Relaxed crystal structures

BaLaF5 (P4/nmm), relaxed in r2SCAN:
{"group": "P4/nmm", "origin": 2, "cell": {"a": 5.851, "c": 6.352}, "sites": [["Ba", "2a", 0.75, 0.25, 0], ["La", "2c", 0.25, 0.25, 0.462], ["F", "2c", 0.25, 0.25, 0.062], ["F", "8j", 0.0148, 0.0148, 0.7033]]}
